Relaxed structures: P21 HfZrO4(102) [ferroelectric hafnia (210)] on I-42d CuAlS2(101)

1 cell of HfZrO4(102) on 2 of CuAlS2(101), with [010] along [010]; the film is strained by +4.3% and +3.0% in the plane and −2.2% along its normal. The learned potential PET-MAD placed the film on the substrate, for up to three pairs of terminations. DFT then relaxed up to 6 Å on each side of the interface, with the rest of the substrate held and the rest of the film rigid, and the same atoms of each slab alone.

The interface (16 Al, 16 Cu, 16 Hf, 64 O, 32 S and 16 Zr atoms), relaxed in r2SCAN+rVV10:
160
Lattice="5.2772 0 0 0 11.7037 0 0 0 50.4" pbc="T T F"
S 3.625 3.98 6.743
S 0.986 9.832 6.743
Cu 5.18 2.683 7.353
Cu 2.542 8.535 7.353
Cu 4.951 5.254 7.981
Cu 2.312 11.106 7.981
S 1.429 1.525 8.282
S 4.068 7.377 8.282
Al 2.724 3.387 8.686
Al 0.085 9.239 8.686
S 1.389 5.112 9.399
S 4.028 10.964 9.399
Al 5.268 1.062 9.981
Al 2.629 6.914 9.981
S 3.947 2.801 10.539
S 1.308 8.653 10.539
Cu 5.276 4.571 11.142
Cu 2.637 10.423 11.142
S 1.284 0.474 11.737
S 3.923 6.326 11.737
Cu 2.639 2.234 12.326
Cu 0 8.086 12.326
S 1.319 4.01 12.946
S 3.958 9.862 12.946
Al 2.639 5.755 13.504
Al 0 11.607 13.504
S 3.993 1.663 14.092
S 1.354 7.515 14.092
Al 0 3.424 14.681
Al 2.639 9.276 14.681
S 3.958 5.169 15.239
S 1.319 11.02 15.239
Cu 2.639 1.093 15.859
Cu 0 6.945 15.859
S 1.284 2.853 16.448
S 3.923 8.705 16.448
Cu 2.639 4.614 17.036
Cu 0 10.466 17.036
S 3.958 0.538 17.656
S 1.319 6.39 17.656
Al 0 2.283 18.214
Al 2.639 8.134 18.214
S 3.993 4.043 18.803
S 1.354 9.895 18.803
Al 5.27 5.816 19.379
Al 2.641 11.665 19.377
S 1.306 1.676 19.97
S 3.96 7.561 19.957
Cu 2.658 3.427 20.578
Cu 0.018 9.331 20.617
S 1.332 5.236 21.089
S 3.909 11.114 21.141
Cu 2.681 6.98 21.778
Cu 0.15 1.072 21.89
S 4.025 2.856 22.34
S 1.283 8.686 22.449
Al 5.275 4.666 22.791
Al 2.42 10.621 22.786
S 3.964 6.303 23.56
S 1.44 0.66 23.773
Al 5.09 8.132 24.134
Al 2.94 2.325 24.244
S 3.998 10.078 24.246
S 1.463 4.082 24.412
O 3.881 2.335 25.787
O 5.209 8.099 25.923
Zr 0.283 3.763 26.6
Hf 3.684 9.649 26.659
O 4.498 5.399 26.941
O 4.773 11.418 26.928
O 2.294 11.153 27.143
O 1.75 5.309 27.178
O 2.322 8.409 27.416
Zr 3.43 1.219 27.53
Hf 0.749 7.037 27.466
O 1.478 2.408 27.55
O 4.298 3.16 28.368
O 4.75 9.255 28.371
Zr 0.791 10.923 28.488
Hf 3.295 5.107 28.603
O 4.668 6.758 29.007
O 4.759 0.702 29.22
O 2.155 0.802 29.342
O 2.059 6.767 29.318
Hf 0.821 2.445 29.614
O 1.533 4.298 29.629
Zr 3.39 8.414 29.841
O 1.725 9.684 29.903
O 4.178 4.877 30.589
Zr 0.698 6.105 30.732
O 4.304 10.249 30.86
Hf 3.467 0.444 30.975
O 4.748 2.209 31.24
O 2.124 2.283 31.422
O 4.766 7.735 31.42
O 2.12 7.825 31.605
Hf 0.819 9.571 31.879
O 1.595 11.488 31.895
Zr 3.446 3.847 32.17
O 1.591 5.046 32.197
O 4.226 0.368 32.92
Zr 0.806 1.563 32.947
O 4.235 5.628 33.221
Hf 3.456 7.54 33.239
O 4.756 9.293 33.514
O 4.766 3.131 33.697
O 2.124 9.383 33.699
O 2.12 3.221 33.881
Hf 0.819 4.968 34.155
O 1.595 6.884 34.171
Zr 3.446 10.947 34.446
O 1.591 0.442 34.473
O 4.226 7.468 35.196
Zr 0.806 8.663 35.224
O 4.235 1.024 35.497
Hf 3.456 2.936 35.515
O 4.756 4.69 35.79
O 2.124 4.779 35.975
O 4.766 10.231 35.973
O 2.12 10.321 36.157
Hf 0.819 0.364 36.431
O 1.595 2.28 36.447
Zr 3.446 6.343 36.722
O 1.591 7.542 36.749
O 4.226 2.864 37.472
Zr 0.806 4.059 37.5
O 4.235 8.124 37.773
Hf 3.456 10.036 37.791
O 4.756 0.086 38.066
O 4.766 5.627 38.249
O 2.124 0.175 38.251
O 2.12 5.717 38.434
Hf 0.84 7.495 38.714
O 1.594 9.385 38.716
Zr 3.332 1.823 38.976
O 1.511 2.968 39.08
Zr 0.727 11.191 39.717
O 4.27 9.946 39.767
Hf 3.543 5.54 40.035
O 4.171 3.583 40.059
O 4.834 7.207 40.343
O 4.662 1.081 40.435
O 2.212 7.254 40.56
O 1.975 1.082 40.696
Hf 0.579 2.73 41.094
O 1.832 4.692 41.179
O 1.81 10.205 41.208
Zr 3.536 8.785 41.371
O 4.393 5.391 42.045
Zr 0.922 6.682 42.212
Hf 3.212 0.814 42.323
O 4.475 10.826 42.359
O 1.812 2.533 42.729
O 4.371 2.471 42.653
O 4.96 8.268 42.725
Zr 2.934 4.191 42.845
O 2.186 8.357 42.936
Hf 0.971 10.013 42.969
O 2.044 11.531 43.621
O 1.765 5.566 43.656

The strained slab of P21 HfZrO4(102) [ferroelectric hafnia (210)] alone (16 Hf, 64 O and 16 Zr atoms), relaxed in r2SCAN+rVV10:
96
Lattice="5.2772 0 0 0 11.7037 0 0 0 30.72" pbc="T T F"
O 4.449 2.321 6.552
O 4.729 8.072 6.58
Hf 3.651 9.591 7.216
O 4.868 11.238 7.263
Zr 0.329 3.712 7.352
O 4.479 5.369 7.473
O 2.36 11.333 7.466
O 1.763 5.43 7.555
Hf 0.604 7.089 7.886
O 1.886 8.777 7.856
Zr 3.598 1.216 7.986
O 1.798 2.516 8.151
Zr 0.937 10.813 8.82
O 4.509 3.202 9.016
O 4.491 9.388 8.981
Hf 3.248 5.168 9.1
O 4.647 6.812 9.511
O 4.901 0.634 9.633
O 2.245 0.694 9.849
O 2.055 6.82 9.766
O 1.554 4.32 10.132
Hf 0.947 2.353 10.156
O 1.665 9.658 10.437
Zr 3.398 8.418 10.47
O 4.176 4.927 11.121
Zr 0.723 6.078 11.218
Hf 3.521 0.402 11.476
O 4.266 10.218 11.478
O 4.803 2.169 11.735
O 4.802 7.732 11.948
O 2.16 2.28 11.95
O 2.156 7.821 12.133
Hf 0.854 9.568 12.406
O 1.63 11.485 12.422
Zr 3.481 3.844 12.697
O 1.626 5.043 12.725
O 4.262 0.364 13.447
Zr 0.841 1.56 13.475
O 4.27 5.624 13.748
Hf 3.491 7.537 13.766
O 4.792 9.29 14.041
O 4.802 3.128 14.224
O 2.16 9.38 14.226
O 2.156 3.218 14.409
Hf 0.854 4.964 14.683
O 1.63 6.881 14.699
O 1.626 0.439 15.001
Zr 3.481 10.944 14.973
O 4.262 7.464 15.724
Zr 0.841 8.659 15.751
O 4.27 1.021 16.025
Hf 3.491 2.933 16.043
O 4.792 4.686 16.317
O 2.16 4.776 16.503
O 4.802 10.228 16.5
O 2.156 10.318 16.685
Hf 0.854 0.36 16.959
O 1.63 2.277 16.975
Zr 3.481 6.34 17.25
O 1.626 7.539 17.277
O 4.262 2.861 18
Zr 0.841 4.056 18.028
O 4.27 8.12 18.301
Hf 3.491 10.033 18.319
O 4.792 0.083 18.594
O 2.16 0.172 18.779
O 4.802 5.624 18.777
O 2.156 5.714 18.961
Hf 0.875 7.491 19.241
O 1.629 9.381 19.244
Zr 3.368 1.82 19.504
O 1.546 2.965 19.608
Zr 0.762 11.188 20.245
O 4.306 9.943 20.295
O 4.206 3.579 20.587
Hf 3.578 5.537 20.563
O 4.869 7.204 20.87
O 4.697 1.078 20.962
O 2.247 7.251 21.088
O 2.01 1.078 21.224
Hf 0.614 2.726 21.621
O 1.867 4.688 21.707
O 1.845 10.201 21.736
Zr 3.571 8.781 21.898
O 4.428 5.387 22.573
Zr 0.957 6.678 22.74
Hf 3.248 0.811 22.851
O 4.51 10.822 22.887
O 4.407 2.468 23.181
O 1.848 2.53 23.257
O 4.996 8.265 23.253
Zr 2.969 4.188 23.373
O 2.221 8.353 23.464
Hf 1.006 10.01 23.497
O 2.079 11.527 24.149
O 1.801 5.563 24.184

The interface (16 Al, 16 Cu, 16 Hf, 64 O, 32 S and 16 Zr atoms), relaxed in r2SCAN+rVV10:
160
Lattice="5.2772 0 0 0 11.7037 0 0 0 50.4" pbc="T T F"
S 1.328 1.626 6.752
S 3.966 7.478 6.752
S 1.307 5.178 7.684
S 3.946 11.03 7.684
Al 2.225 3.203 7.91
Al 4.864 9.055 7.91
Al 0.011 0.973 8.39
Al 2.65 6.825 8.39
S 4.05 2.791 9.094
S 1.412 8.643 9.094
Cu 0.157 4.574 9.553
Cu 2.795 10.426 9.553
S 1.29 0.417 10.207
S 3.929 6.269 10.207
Cu 2.597 2.208 10.756
Cu 5.235 8.059 10.756
S 1.332 4.004 11.433
S 3.97 9.855 11.433
Al 2.639 5.755 11.981
Al 0 11.607 11.981
S 3.993 1.663 12.57
S 1.354 7.515 12.57
Al 0 3.424 13.158
Al 2.639 9.276 13.158
S 3.958 5.169 13.716
S 1.319 11.02 13.716
Cu 2.639 1.093 14.336
Cu 0 6.945 14.336
S 1.284 2.853 14.925
S 3.923 8.705 14.925
Cu 2.639 4.614 15.514
Cu 0 10.466 15.514
S 3.958 0.538 16.133
S 1.319 6.39 16.133
Al 0 2.283 16.691
Al 2.639 8.134 16.691
S 3.993 4.043 17.28
S 1.354 9.895 17.28
Al 0 5.803 17.869
Al 2.639 11.655 17.869
S 1.319 1.696 18.427
S 3.958 7.548 18.427
Cu 2.639 3.472 19.046
Cu 0 9.324 19.046
S 1.307 5.232 19.621
S 3.934 11.099 19.649
Cu 2.652 6.989 20.237
Cu 0.048 1.126 20.277
S 3.947 2.906 20.809
S 1.37 8.799 20.799
Al 0.007 4.636 21.368
Al 2.679 10.521 21.443
S 4.115 6.47 21.925
S 1.329 0.516 22.104
Al 2.581 2.338 22.533
Al 0.116 8.235 22.578
S 1.275 4.084 23.153
S 4.035 9.939 23.175
Cu 2.5 5.915 23.288
Cu 5.175 0.092 23.866
S 3.919 1.97 24.225
S 1.45 7.625 24.258
Cu 4.849 3.954 24.685
Cu 3.315 8.726 24.915
O 4.613 5.352 26.008
O 5.082 11.398 25.985
Hf 0.457 6.965 26.547
O 4.33 8.527 26.577
Zr 3.764 1.167 26.674
O 4.896 2.781 27.016
O 2.317 2.788 27.101
O 1.623 8.688 27.134
O 2.149 6.104 27.303
Hf 3.414 4.464 27.418
Zr 0.611 10.424 27.514
O 2.403 11.6 27.574
Zr 3.199 8.201 28.345
O 4.838 6.761 28.396
O 4.936 0.602 28.46
Hf 0.809 2.538 28.64
O 4.687 4.21 29.024
O 4.551 9.723 29.053
O 2.015 4.225 29.262
O 1.936 9.869 29.369
O 2.542 1.715 29.632
Hf 3.231 11.507 29.62
Zr 0.67 5.848 29.909
O 2.417 7.067 29.91
O 5.186 2.318 30.616
Zr 3.361 3.522 30.716
O 5.106 7.637 30.927
Hf 0.627 9.524 30.955
O 4.608 11.264 31.201
O 4.598 5.14 31.43
O 1.962 11.392 31.432
O 1.966 5.23 31.615
Hf 3.268 6.977 31.889
O 2.492 8.893 31.905
Zr 0.641 1.252 32.18
O 2.496 2.451 32.207
O 5.138 9.477 32.93
Zr 3.281 10.672 32.958
O 5.129 3.033 33.231
Hf 0.631 4.945 33.249
O 4.608 6.699 33.524
O 4.598 0.536 33.706
O 1.962 6.788 33.709
O 1.966 0.626 33.891
Hf 3.268 2.373 34.165
O 2.492 4.289 34.181
Zr 0.641 8.352 34.456
O 2.496 9.551 34.483
O 5.138 4.873 35.206
Zr 3.281 6.068 35.234
Hf 0.631 0.341 35.525
O 5.129 10.133 35.507
O 4.608 2.095 35.8
O 1.962 2.184 35.985
O 4.598 7.636 35.983
O 1.966 7.726 36.167
Hf 3.268 9.473 36.441
O 2.492 11.389 36.457
Zr 0.641 3.748 36.732
O 2.496 4.947 36.759
O 5.138 0.269 37.482
Zr 3.281 1.464 37.51
O 5.129 5.529 37.783
Hf 0.631 7.441 37.801
O 4.608 9.195 38.076
O 4.598 3.032 38.259
O 1.962 9.284 38.261
O 1.966 3.122 38.444
Hf 3.247 4.9 38.723
O 2.493 6.79 38.726
Zr 0.755 10.932 38.986
O 2.576 0.373 39.09
Zr 3.36 8.597 39.727
O 5.094 7.351 39.777
Hf 0.544 2.945 40.045
O 5.193 0.988 40.069
O 4.53 4.612 40.353
O 4.702 10.19 40.445
O 1.875 4.66 40.57
O 2.112 10.191 40.706
Hf 3.508 0.135 41.104
O 2.255 2.097 41.189
O 2.277 7.61 41.218
Zr 0.551 6.19 41.38
O 4.971 2.796 42.055
Zr 3.165 4.087 42.222
Hf 0.875 9.923 42.333
O 4.889 8.231 42.369
O 4.404 5.674 42.735
O 2.274 11.642 42.739
O 4.993 11.58 42.663
Zr 1.153 1.596 42.855
O 1.901 5.762 42.946
Hf 3.116 7.418 42.979
O 2.043 8.936 43.631
O 2.321 2.972 43.666
